Relaxed structures: Fm-3m Ag(111) on Im-3m W(111)

9 cells of Ag(111) on 4 of W(111), with [1-10] along [10-1]; the film is strained by +3.2% and +3.2% in the plane and −2.3% along its normal. The learned potential PET-MAD placed the film on the substrate, for up to three pairs of terminations. DFT then relaxed up to 6 Å on each side of the interface, with the rest of the substrate held and the rest of the film rigid, and the same atoms of each slab alone.

The interface (Ag45W52), relaxed in r2SCAN+rVV10:
97
Lattice="8.9346 0 0 -4.4673 7.7376 0 0 0 35.84" pbc="T T F"
W -2.229 3.865 7.001
W 2.238 3.865 7.001
W -4.463 7.734 7.001
W 0.005 7.734 7.001
W 2.24 1.286 7.731
W 6.708 1.286 7.731
W 0.007 5.154 7.731
W 4.474 5.154 7.731
W 0.004 2.573 8.518
W 4.471 2.573 8.518
W -2.229 6.442 8.518
W 2.238 6.442 8.518
W -2.23 3.867 9.488
W 2.238 3.867 9.488
W -4.463 7.735 9.488
W 0.004 7.735 9.488
W 2.237 1.288 10.404
W 6.704 1.288 10.404
W 0.003 5.157 10.404
W 4.47 5.157 10.404
W 0.002 2.579 11.314
W 4.469 2.579 11.314
W -2.232 6.447 11.314
W 2.235 6.447 11.314
W 0 0 12.237
W 4.467 0 12.237
W -2.234 3.869 12.237
W 2.234 3.869 12.237
W 2.237 1.288 13.172
W 6.705 1.285 13.166
W 0.006 5.158 13.166
W 4.47 5.157 13.164
W 0.002 2.579 14.056
W 4.468 2.578 14.054
W -2.232 6.448 14.054
W 2.237 6.447 14.089
W -2.227 3.866 14.965
W 2.236 3.873 14.982
W 0.006 7.734 14.987
W 4.465 7.734 14.982
W 2.24 1.287 15.921
W 6.71 1.269 15.913
W 0.023 5.162 15.914
W 4.462 5.162 15.911
W -0.006 2.583 16.783
W 4.47 2.586 16.778
W -2.237 6.443 16.779
W 2.22 6.456 16.899
W 0.05 0.034 17.526
W 4.391 0.046 17.538
W 2.23 3.809 17.526
W 6.698 3.872 17.496
Ag 6.702 1.542 18.884
Ag -0.221 5.04 18.886
Ag 4.677 5.044 18.864
Ag 0.674 2.197 19.555
Ag 3.826 2.231 19.568
Ag -2.247 7.189 19.568
Ag 2.239 4.788 20.038
Ag 0.773 7.298 20.047
Ag 3.691 7.288 20.047
Ag 6.697 3.872 20.662
Ag 2.231 1.293 21.888
Ag -0.803 1.438 21.987
Ag 5.277 1.449 21.991
Ag 0.607 3.851 21.987
Ag 3.851 3.867 22.003
Ag -3.647 6.334 22.004
Ag -0.842 6.312 21.987
Ag 2.226 6.46 22.196
Ag 0.73 0.445 24.27
Ag 3.708 0.445 24.27
Ag 6.686 0.445 24.27
Ag -0.76 3.025 24.27
Ag 2.219 3.025 24.27
Ag 5.197 3.025 24.27
Ag -2.249 5.604 24.27
Ag 0.73 5.604 24.27
Ag 3.708 5.604 24.27
Ag 0.731 2.162 26.561
Ag 3.709 2.162 26.561
Ag 6.687 2.162 26.561
Ag -0.759 4.741 26.561
Ag 2.22 4.741 26.561
Ag 5.198 4.741 26.561
Ag -2.248 7.32 26.561
Ag 0.731 7.32 26.561
Ag 3.709 7.32 26.561
Ag 2.219 1.304 28.854
Ag 5.197 1.304 28.854
Ag 8.176 1.304 28.854
Ag 0.73 3.884 28.854
Ag 3.708 3.884 28.854
Ag 6.686 3.884 28.854
Ag -0.759 6.463 28.854
Ag 2.219 6.463 28.854
Ag 5.197 6.463 28.854

The strained slab of Fm-3m Ag(111) alone (Ag45), relaxed in r2SCAN+rVV10:
45
Lattice="8.9346 0 0 -4.4673 7.7376 0 0 0 22.4" pbc="T T F"
Ag 0.745 2.159 6.622
Ag 3.722 2.159 6.62
Ag 6.699 2.16 6.622
Ag -0.745 4.74 6.622
Ag 2.233 4.737 6.621
Ag 5.211 4.741 6.619
Ag -2.235 7.318 6.621
Ag 0.744 7.315 6.623
Ag 3.722 7.319 6.621
Ag -0.743 1.3 8.911
Ag 2.237 1.298 8.91
Ag 5.211 1.299 8.91
Ag -2.234 3.878 8.91
Ag 0.746 3.879 8.911
Ag 3.723 3.878 8.912
Ag -3.719 6.457 8.91
Ag -0.742 6.455 8.911
Ag 2.237 6.454 8.912
Ag 0.747 0.44 11.197
Ag 3.725 0.44 11.197
Ag 6.703 0.44 11.197
Ag -0.742 3.019 11.197
Ag 2.236 3.019 11.197
Ag 5.214 3.019 11.197
Ag -2.232 5.599 11.197
Ag 0.747 5.599 11.197
Ag 3.725 5.599 11.197
Ag 0.748 2.157 13.488
Ag 3.726 2.157 13.488
Ag 6.704 2.157 13.488
Ag -0.742 4.736 13.488
Ag 2.237 4.736 13.488
Ag 5.215 4.736 13.488
Ag -2.231 7.315 13.488
Ag 0.748 7.315 13.488
Ag 3.726 7.315 13.488
Ag -0.742 1.299 15.781
Ag 2.236 1.299 15.781
Ag 5.215 1.299 15.781
Ag -2.231 3.878 15.781
Ag 0.747 3.878 15.781
Ag 3.725 3.878 15.781
Ag -3.72 6.458 15.781
Ag -0.742 6.458 15.781
Ag 2.236 6.458 15.781
